Relaxed surfaces of TbCoSi (P4/nmm)

Miller indices refer to the conventional cell with roughly a = 4.0 Å, c = 6.6 Å. A slab's termination, or an adsorbate's site, needn't be the most stable one. Unless it was free, the lattice is the bulk crystal's, which may come from another functional.

A (001) slab (8 Co, 8 Si and 8 Tb atoms), relaxed in r2SCAN:
24
Lattice="5.6243 0 0 0 5.7371 0 0 0 26.0192" pbc="T T F"
Tb 4.218 0 7.717
Tb 1.406 2.869 7.717
Si 1.406 0 8.517
Si 4.218 2.869 8.517
Co 0 1.434 9.712
Co 2.812 1.434 9.712
Co 0 4.303 9.712
Co 2.812 4.303 9.712
Si 4.218 0 10.941
Si 1.406 2.869 10.941
Tb 1.406 0 11.775
Tb 4.218 2.869 11.775
Tb 4.218 0 14.244
Tb 1.406 2.869 14.244
Si 1.406 0 15.079
Si 4.218 2.869 15.079
Co 0 1.434 16.307
Co 2.812 1.434 16.307
Co 0 4.303 16.307
Co 2.812 4.303 16.307
Si 4.218 0 17.502
Si 1.406 2.869 17.502
Tb 1.406 0 18.302
Tb 4.218 2.869 18.302

A (201) slab (24 Co, 24 Si and 24 Tb atoms), relaxed in r2SCAN:
72
Lattice="8.0342 0 0 -3.9373 13.6843 0 0 0 27.6071" pbc="T T F"
Si -0.777 9.524 7.624
Si 3.241 9.524 7.624
Co 1.228 8.751 8.236
Co 5.246 8.751 8.236
Tb -0.763 6.838 8.604
Tb 3.254 6.838 8.604
Tb -2.761 11.225 9.138
Tb 1.256 11.225 9.138
Si -0.797 3.74 9.738
Si 3.22 3.74 9.738
Co -0.776 9.324 9.989
Co 3.241 9.324 9.989
Co 1.206 2.833 10.274
Co 5.223 2.833 10.274
Tb 3.225 0.922 10.385
Tb 7.242 0.922 10.385
Si 1.245 8.178 10.378
Si 5.262 8.178 10.378
Si -0.74 11.189 11.345
Si 3.277 11.189 11.345
Tb 1.241 5.19 11.38
Tb 5.258 5.19 11.38
Co -2.758 10.046 11.779
Co 1.259 10.046 11.779
Co -0.798 3.169 12.064
Co 3.219 3.169 12.064
Si 1.224 2.041 12.389
Si 5.241 2.041 12.389
Tb -0.736 8.07 12.512
Tb 3.281 8.07 12.512
Tb -2.718 12.666 12.984
Tb 1.299 12.666 12.984
Si -0.743 4.92 13.557
Si 3.274 4.92 13.557
Co -0.704 10.729 13.643
Co 3.314 10.729 13.643
Co 1.262 3.775 13.964
Co 5.279 3.775 13.964
Si -2.716 9.585 14.051
Si 1.301 9.585 14.051
Tb 3.276 1.838 14.624
Tb 7.293 1.838 14.624
Tb 1.295 6.435 15.095
Tb 5.312 6.435 15.095
Si -0.666 12.463 15.218
Si 3.351 12.463 15.218
Co -2.661 11.335 15.543
Co 1.357 11.335 15.543
Co -0.701 4.458 15.828
Co 3.316 4.458 15.828
Tb -0.683 9.314 16.227
Tb 3.334 9.314 16.227
Si 1.298 3.315 16.262
Si 5.315 3.315 16.262
Si -0.687 6.326 17.229
Si 3.33 6.326 17.229
Tb -2.666 13.583 17.222
Tb 1.351 13.583 17.222
Co -0.648 11.671 17.333
Co 3.369 11.671 17.333
Co 1.334 5.18 17.618
Co 5.352 5.18 17.618
Si -2.661 10.764 17.869
Si 1.356 10.764 17.869
Tb -0.698 3.279 18.469
Tb 3.319 3.279 18.469
Tb 1.321 7.666 19.003
Tb 5.338 7.666 19.003
Co -0.67 5.754 19.371
Co 3.347 5.754 19.371
Si 1.335 4.98 19.983
Si 5.352 4.98 19.983

A (100) slab (12 Co, 12 Si and 12 Tb atoms), relaxed in r2SCAN:
36
Lattice="6.5408 0 0 0 8.0342 0 0 0 25.4207" pbc="T T F"
Si 1.11 1.172 7.642
Tb 4.732 1.192 7.602
Si 1.11 5.189 7.642
Tb 4.732 5.209 7.602
Co 0.091 3.176 7.902
Co 0.091 7.193 7.902
Co 6.501 1.179 9.74
Tb 2.082 3.21 9.654
Si 5.305 3.201 9.718
Co 6.501 5.196 9.74
Tb 2.082 7.227 9.654
Si 5.305 7.218 9.718
Si 1.2 1.223 11.689
Tb 4.459 1.227 11.727
Co 6.526 3.226 11.713
Si 1.2 5.24 11.689
Tb 4.459 5.244 11.727
Co 6.526 7.243 11.713
Co 0.014 1.269 13.708
Tb 2.082 3.268 13.694
Si 5.341 3.272 13.732
Co 0.014 5.286 13.708
Tb 2.082 7.285 13.694
Si 5.341 7.289 13.732
Si 1.235 1.294 15.703
Co 0.04 3.316 15.68
Si 1.235 5.311 15.703
Co 0.04 7.333 15.68
Tb 4.459 1.286 15.767
Tb 4.459 5.303 15.767
Co 6.45 1.32 17.519
Co 6.45 5.337 17.519
Tb 1.809 3.304 17.818
Si 5.431 3.323 17.778
Tb 1.809 7.321 17.818
Si 5.431 7.34 17.778

A (111) slab (20 Co, 20 Si and 20 Tb atoms), relaxed in r2SCAN:
60
Lattice="5.6243 0 0 0 14.2844 0 0 0 27.545" pbc="T T F"
Si 4.218 1.202 7.821
Si 1.406 8.344 7.821
Tb 1.406 1.823 8.042
Tb 4.218 8.965 8.042
Co 0.123 6.655 8.665
Co 2.689 6.655 8.665
Co 2.935 13.797 8.665
Co 5.501 13.797 8.665
Tb 4.218 4.232 8.941
Tb 1.406 11.375 8.941
Si 1.406 4.855 9.35
Si 4.218 11.997 9.35
Si 4.218 7.077 10.311
Si 1.406 14.219 10.311
Tb 4.218 0.773 10.75
Tb 1.406 7.915 10.75
Co 0.005 5.413 11.153
Co 2.807 5.413 11.153
Co 2.817 12.555 11.153
Co 5.619 12.555 11.153
Tb 1.406 2.965 11.617
Tb 4.218 10.107 11.617
Si 4.218 3.744 11.959
Si 1.406 10.887 11.959
Si 1.406 5.938 12.953
Si 4.218 13.08 12.953
Tb 4.218 6.71 13.282
Tb 1.406 13.852 13.282
Co 0.001 4.262 13.773
Co 2.812 4.262 13.773
Co 2.813 11.404 13.773
Co 5.624 11.404 13.773
Tb 4.218 1.814 14.263
Tb 1.406 8.956 14.263
Si 1.406 2.586 14.592
Si 4.218 9.728 14.592
Si 4.218 4.78 15.586
Si 1.406 11.922 15.586
Tb 1.406 5.559 15.928
Tb 4.218 12.701 15.928
Co 0.005 3.111 16.392
Co 2.807 3.111 16.392
Co 2.817 10.253 16.392
Co 5.619 10.253 16.392
Tb 1.406 0.609 16.795
Tb 4.218 7.751 16.795
Si 4.218 1.447 17.234
Si 1.406 8.589 17.234
Si 1.406 3.669 18.196
Si 4.218 10.811 18.196
Tb 4.218 4.292 18.604
Tb 1.406 11.434 18.604
Co 0.123 1.869 18.88
Co 2.689 1.869 18.88
Co 2.935 9.011 18.88
Co 5.501 9.011 18.88
Tb 1.406 6.701 19.503
Tb 4.218 13.843 19.503
Si 1.406 0.18 19.724
Si 4.218 7.322 19.724

A (103) slab (24 Co, 24 Si and 24 Tb atoms), relaxed in r2SCAN:
72
Lattice="8.0342 0 0 -3.7778 13.7098 0 0 0 28.0415" pbc="T T F"
Si -2.925 11.74 7.792
Si 1.092 11.74 7.792
Tb -0.936 9.575 7.965
Tb 3.081 9.575 7.965
Co -0.915 11.986 8.787
Co 3.102 11.986 8.787
Si 1.06 8.216 9.682
Si 5.077 8.216 9.682
Co 1.097 10.505 9.825
Co 5.114 10.505 9.825
Tb -0.989 6.084 9.913
Tb 3.028 6.084 9.913
Tb -2.911 13.315 10.178
Tb 1.106 13.315 10.178
Co -0.939 8.79 10.732
Co 3.079 8.79 10.732
Si -0.921 11.136 10.86
Si 3.096 11.136 10.86
Si 0.976 4.767 11.611
Si 4.993 4.767 11.611
Tb 2.948 2.614 11.713
Tb 6.965 2.614 11.713
Co 1.029 7.064 11.694
Co 5.046 7.064 11.694
Tb 1.056 9.802 12.544
Tb 5.073 9.802 12.544
Co -1.034 5.314 12.646
Co 2.983 5.314 12.646
Si -0.983 7.634 12.762
Si 3.034 7.634 12.762
Si 0.906 1.28 13.389
Si 4.923 1.28 13.389
Tb -0.901 12.834 13.523
Tb 3.116 12.834 13.523
Co 0.938 3.58 13.584
Co 4.955 3.58 13.584
Co 2.919 1.843 14.458
Co 6.936 1.843 14.458
Tb 0.981 6.299 14.518
Tb 4.998 6.299 14.518
Si -1.065 4.143 14.653
Si 2.952 4.143 14.653
Si -2.955 11.499 15.28
Si 1.062 11.499 15.28
Co 0.875 0.109 15.395
Co 4.892 0.109 15.395
Tb -0.976 9.331 15.497
Tb 3.041 9.331 15.497
Tb 0.91 2.809 16.329
Tb 4.927 2.809 16.329
Co -0.949 12.069 16.347
Co 3.068 12.069 16.347
Si 2.882 0.656 16.431
Si 6.899 0.656 16.431
Si 1.001 7.997 17.182
Si 5.018 7.997 17.182
Co 1.018 10.343 17.31
Co 5.035 10.343 17.31
Tb -1.027 5.818 17.863
Tb 2.991 5.818 17.863
Tb -2.949 13.049 18.128
Tb 1.068 13.049 18.128
Co -1.017 8.628 18.216
Co 3 8.628 18.216
Si -0.98 10.916 18.359
Si 3.037 10.916 18.359
Co 0.994 7.147 19.255
Co 5.012 7.147 19.255
Tb 1.016 9.558 20.077
Tb 5.033 9.558 20.077
Si -1.012 7.393 20.249
Si 3.005 7.393 20.249

A (101) slab (16 Co, 16 Si and 16 Tb atoms), relaxed in r2SCAN:
48
Lattice="8.0342 0 0 -3.9373 7.6755 0 0 0 28.6228" pbc="T T F"
Si 0.848 2.194 7.802
Si 4.865 2.194 7.802
Co -1.158 2.826 8.582
Co 2.859 2.826 8.582
Tb 2.84 0.282 8.909
Tb 6.857 0.282 8.909
Tb 0.857 4.641 9.278
Tb 4.874 4.641 9.278
Co 0.853 1.958 10.174
Co 4.87 1.958 10.174
Si -1.164 2.997 10.805
Si 2.853 2.997 10.805
Si -3.118 7.529 11.084
Si 0.899 7.529 11.084
Co 2.839 0.87 11.769
Co 6.857 0.87 11.769
Tb -1.147 5.742 12.332
Tb 2.87 5.742 12.332
Tb 0.817 2.615 12.901
Tb 4.834 2.615 12.901
Co -3.144 7.473 13.439
Co 0.873 7.473 13.439
Si 2.799 0.8 14.097
Si 6.816 0.8 14.097
Si 0.819 5.414 14.526
Si 4.836 5.414 14.526
Co -1.192 6.417 15.184
Co 2.825 6.417 15.184
Tb -1.215 3.599 15.722
Tb 2.802 3.599 15.722
Tb 0.748 0.472 16.291
Tb 4.765 0.472 16.291
Co 0.779 5.344 16.854
Co 4.796 5.344 16.854
Si -1.218 6.361 17.539
Si 2.799 6.361 17.539
Si 0.766 3.216 17.817
Si 4.783 3.216 17.817
Co -1.251 4.256 18.449
Co 2.766 4.256 18.449
Tb 2.762 1.573 19.345
Tb 6.779 1.573 19.345
Tb 0.778 5.932 19.714
Tb 4.795 5.932 19.714
Co 0.759 3.388 20.041
Co 4.776 3.388 20.041
Si -1.246 4.02 20.821
Si 2.771 4.02 20.821

A (102) slab (20 Co, 20 Si and 20 Tb atoms), relaxed in r2SCAN:
60
Lattice="8.0342 0 0 0.1595 10.3588 0 0 0 28.6649" pbc="T T F"
Si 1.018 9.841 7.813
Si 5.035 9.841 7.813
Tb 3.004 7.739 8.357
Tb 7.021 7.739 8.357
Co 3.028 10.263 8.75
Co 7.046 10.263 8.75
Tb 0.87 1.45 9.888
Tb 4.887 1.45 9.888
Co 1.023 8.988 10.027
Co 5.04 8.988 10.027
Si 0.978 6.721 10.306
Si 4.995 6.721 10.306
Tb 2.944 4.63 10.865
Tb 6.961 4.63 10.865
Si 3.02 9.778 10.938
Si 7.037 9.778 10.938
Co 2.996 7.45 11.223
Co 7.013 7.45 11.223
Co 0.943 5.903 12.48
Co 4.96 5.903 12.48
Si 0.899 3.614 12.766
Si 4.916 3.614 12.766
Tb 0.977 8.756 12.833
Tb 4.994 8.756 12.833
Tb 2.874 1.527 13.281
Tb 6.891 1.527 13.281
Si 2.952 6.655 13.42
Si 6.969 6.655 13.42
Co 2.908 4.352 13.717
Co 6.925 4.352 13.717
Co 0.87 2.825 14.948
Co 4.887 2.825 14.948
Si 0.826 0.522 15.245
Si 4.843 0.522 15.245
Tb 0.904 5.651 15.384
Tb 4.921 5.651 15.384
Tb 2.961 8.78 15.832
Tb 6.978 8.78 15.832
Si 2.879 3.563 15.899
Si 6.896 3.563 15.899
Co 2.835 1.274 16.185
Co 6.852 1.274 16.185
Co 0.941 10.086 17.442
Co 4.958 10.086 17.442
Si 0.918 7.758 17.727
Si 4.935 7.758 17.727
Tb 0.834 2.548 17.8
Tb 4.851 2.548 17.8
Si 2.8 0.456 18.359
Si 6.817 0.456 18.359
Co 2.915 8.548 18.638
Co 6.932 8.548 18.638
Tb 2.908 5.727 18.776
Tb 6.925 5.727 18.776
Co 0.909 7.273 19.915
Co 4.926 7.273 19.915
Tb 0.933 9.797 20.308
Tb 4.95 9.797 20.308
Si 2.919 7.695 20.852
Si 6.936 7.695 20.852

A (112) slab (12 Co, 12 Si and 12 Tb atoms), relaxed in r2SCAN:
36
Lattice="5.6243 0 0 0 8.7004 0 0 0 26.7266" pbc="T T F"
Tb 1.406 1.726 7.751
Si 4.218 5.853 7.831
Co 2.923 4.019 8.176
Co 5.513 4.019 8.177
Si 4.218 2.17 8.339
Tb 1.406 6.383 8.26
Tb 4.218 8.281 9.75
Si 1.406 3.921 9.893
Co 0.008 2.064 10.157
Co 2.804 2.064 10.157
Si 1.406 0.195 10.343
Tb 4.218 4.582 10.538
Si 4.218 2.034 12.016
Tb 1.406 6.419 12.029
Co 0.001 0.182 12.245
Co 2.811 0.182 12.245
Tb 1.406 2.658 12.578
Si 4.218 7.056 12.582
Si 1.406 0.13 14.144
Tb 4.218 4.528 14.149
Co 2.814 7.004 14.482
Co 5.623 7.004 14.482
Tb 4.218 0.767 14.698
Si 1.406 5.152 14.711
Tb 1.406 2.603 16.189
Si 4.218 6.991 16.383
Co 2.82 5.121 16.57
Co 5.616 5.121 16.57
Si 4.218 3.264 16.834
Tb 1.406 7.605 16.977
Si 1.406 5.016 18.387
Tb 4.218 0.803 18.466
Co 0.111 3.166 18.55
Co 2.701 3.166 18.55
Si 1.406 1.333 18.895
Tb 4.218 5.459 18.976

A (312) slab (20 Co, 20 Si and 20 Tb atoms), relaxed in r2SCAN:
60
Lattice="8.6265 0 0 -1.2925 10.2791 0 0 0 26.402" pbc="T T F"
Tb 6.57 4.834 7.744
Si 5.6 10.14 7.928
Co 1.745 7.337 8.042
Si 2.108 9.536 8.048
Tb 2.462 4.665 8.112
Co 6.875 2.066 8.242
Tb -0.598 8.432 8.809
Si 0.053 3.256 8.936
Co 5.012 0.447 9.051
Co 0.024 5.586 9.149
Tb 4.313 7.87 9.061
Si 4.973 2.791 9.205
Tb 2.487 1.454 9.997
Si 1.869 6.618 10.164
Co 6.8 3.843 10.274
Co 1.881 8.946 10.296
Si 6.806 6.201 10.371
Tb 7.525 1.048 10.554
Tb 4.337 4.863 11.223
Si 3.691 10.004 11.268
Co 4.957 2.058 11.425
Co 0.017 7.212 11.44
Tb 0.667 4.387 11.603
Si 0.027 9.53 11.554
Tb 6.151 8.23 12.432
Si 6.775 3.112 12.481
Co 3.141 0.288 12.602
Co 6.806 5.433 12.589
Si 3.128 2.628 12.739
Tb 2.485 7.788 12.798
Tb 0.642 1.314 13.604
Si -0.002 6.473 13.663
Co 4.947 3.668 13.813
Co -0.015 8.814 13.8
Si 4.977 5.99 13.921
Tb 5.602 0.871 13.97
Tb 2.459 4.714 14.799
Si 1.807 9.85 14.849
Co 3.11 1.889 14.962
Co 6.795 7.043 14.977
Si 6.769 9.376 15.134
Tb 7.416 4.238 15.18
Tb 4.228 8.053 15.848
Si 4.947 2.9 16.031
Co 1.246 0.155 16.106
Co 4.953 5.258 16.128
Si 1.257 2.483 16.239
Tb 0.639 7.647 16.405
Si 6.779 6.31 17.197
Tb 7.44 1.231 17.341
Co 3.103 3.516 17.252
Co 6.74 8.654 17.351
Si 3.072 5.845 17.465
Tb 3.723 0.671 17.593
Co 4.877 7.034 18.159
Tb 0.665 4.436 18.291
Co 1.379 1.762 18.361
Si -0.274 9.843 18.354
Si 4.86 9.24 18.474
Tb 5.181 4.268 18.658

A (312) slab (20 Co, 20 Si and 20 Tb atoms, net moment 0.7 μB), relaxed in r2SCAN:
60
Lattice="8.6265 0 0 -1.2925 10.2791 0 0 0 27.2809" pbc="T T F"
Co 5.606 7.701 7.919
Si 5.835 9.912 7.859
Tb 6.168 4.961 7.974
Tb 3.263 8.652 8.721
Si 3.79 3.639 8.852
Tb -0.66 8.367 8.99
Co 8.465 0.866 9.111
Si 0.078 3.124 9.08
Co 3.734 5.864 9.102
Tb 6.132 1.818 9.848
Tb 2.389 1.387 10.024
Si 5.565 6.934 10.028
Co 1.889 4.197 10.052
Si 1.859 6.53 10.23
Co 5.551 9.253 10.178
Tb -0.616 5.176 11.079
Si 0.041 0.034 11.193
Co 0.034 2.379 11.294
Co 3.689 7.534 11.313
Si 3.683 9.874 11.397
Tb 4.383 4.733 11.524
Si 1.844 3.436 12.275
Tb 1.195 8.587 12.255
Co 1.852 5.769 12.443
Co 6.8 0.62 12.459
Si 6.822 2.944 12.589
Tb 6.155 8.114 12.676
Tb 4.307 1.651 13.429
Si 3.646 6.817 13.513
Co 0.029 3.985 13.632
Co 3.638 9.16 13.649
Si 0.021 6.328 13.768
Tb 0.652 1.214 13.852
Tb 6.139 5.03 14.604
Si 5.471 10.201 14.692
Co 6.786 2.246 14.822
Co 1.815 7.376 14.838
Tb 2.472 4.558 15.026
Si 1.823 9.709 15.006
Tb -0.716 8.412 15.757
Si -0.016 3.271 15.884
Co 4.925 0.486 15.987
Co -0.022 5.611 15.968
Si 4.919 2.832 16.088
Tb 4.283 7.969 16.202
Co 6.742 3.892 17.103
Si 1.808 6.615 17.051
Co 1.778 8.948 17.229
Tb 2.57 1.479 17.257
Si 6.729 6.211 17.253
Tb 7.454 1.048 17.433
Co 5.121 1.999 18.17
Co -0.067 7.28 18.179
Si 3.589 10.021 18.201
Tb 4.327 4.778 18.291
Si -0.123 9.506 18.429
Tb 0.404 4.492 18.56
Tb 6.125 8.184 19.307
Si 6.458 3.233 19.422
Co 6.687 5.444 19.362
